Relaxed structures: Bi4As2Se3S

In Bi4As2Se3S, a fraction x of the As atoms was replaced by P. Every composition used one cell of 10 atoms with 2 of these sites, and the atoms and the lattice relaxed.

Bi4As2Se3S (Cm), relaxed in SOGGA11 (VASP):
{"group": "Cm", "cell": {"a": 10.78, "b": 4.103, "c": 12.237, "beta": 113.63}, "sites": [["As", "2a", 0.1161, 0, 0.0036], ["As", "2a", 0.3869, 0.5, 0.9987], ["Bi", "2a", 0.0792, 0, 0.3954], ["Bi", "2a", 0.2389, 0.5, 0.1686], ["Bi", "2a", 0.2644, 0, 0.8331], ["Bi", "2a", 0.4215, 0.5, 0.5979], ["S", "2a", 0.3274, 0, 0.4111], ["Se", "2a", 0.004, 0.5, 0.2167], ["Se", "2a", 0.1661, 0.5, 0.5956], ["Se", "2a", 0.4956, 0, 0.7793]]}

Bi4AsPSe3S (Cm), relaxed in PBEsol (our DFT code):
{"group": "Cm", "cell": {"a": 10.79, "b": 4.089, "c": 12.735, "beta": 112.85}, "sites": [["As", "2a", 0.1082, 0, 0.0032], ["Bi", "2a", 0.0832, 0, 0.3959], ["Bi", "2a", 0.229, 0.5, 0.1583], ["Bi", "2a", 0.2785, 0, 0.8437], ["Bi", "2a", 0.4164, 0.5, 0.599], ["P", "2a", 0.3883, 0.5, 0.9924], ["S", "2a", 0.3307, 0, 0.4209], ["Se", "2a", 0.012, 0.5, 0.2248], ["Se", "2a", 0.162, 0.5, 0.5885], ["Se", "2a", 0.4919, 0, 0.7733]]}

Bi4AsPSe3S (Cm), relaxed in SOGGA11 (VASP):
{"group": "Cm", "cell": {"a": 10.682, "b": 4.072, "c": 12.235, "beta": 113.37}, "sites": [["As", "2a", 0.108, 0, 0.0015], ["Bi", "2a", 0.0782, 0, 0.3942], ["Bi", "2a", 0.2397, 0.5, 0.1641], ["Bi", "2a", 0.2674, 0, 0.8397], ["Bi", "2a", 0.4227, 0.5, 0.5989], ["P", "2a", 0.3873, 0.5, 0.9966], ["S", "2a", 0.3291, 0, 0.412], ["Se", "2a", 0.0044, 0.5, 0.2152], ["Se", "2a", 0.1655, 0.5, 0.5967], ["Se", "2a", 0.4977, 0, 0.7813]]}

Bi4AsPSe3S (Cm), relaxed in HISS (our DFT code):
{"group": "Cm", "cell": {"a": 11.015, "b": 4.083, "c": 13.105, "beta": 112.95}, "sites": [["As", "2a", 0.1093, 0, 0.0072], ["Bi", "2a", 0.088, 0, 0.3969], ["Bi", "2a", 0.2179, 0.5, 0.1576], ["Bi", "2a", 0.289, 0, 0.8454], ["Bi", "2a", 0.4096, 0.5, 0.5995], ["P", "2a", 0.3927, 0.5, 0.9871], ["S", "2a", 0.3271, 0, 0.426], ["Se", "2a", 0.0194, 0.5, 0.2311], ["Se", "2a", 0.1629, 0.5, 0.5824], ["Se", "2a", 0.4842, 0, 0.7669]]}

Bi4P2Se3S (Cm), relaxed in PBEsol (our DFT code):
{"group": "Cm", "cell": {"a": 10.683, "b": 4.059, "c": 12.72, "beta": 112.66}, "sites": [["Bi", "2a", 0.082, 0, 0.395], ["Bi", "2a", 0.2245, 0.5, 0.151], ["Bi", "2a", 0.2785, 0, 0.8478], ["Bi", "2a", 0.419, 0.5, 0.6006], ["P", "2a", 0.1055, 0, 0.0046], ["P", "2a", 0.3962, 0.5, 0.9951], ["S", "2a", 0.332, 0, 0.4207], ["Se", "2a", 0.0086, 0.5, 0.2223], ["Se", "2a", 0.1611, 0.5, 0.5876], ["Se", "2a", 0.4926, 0, 0.7753]]}
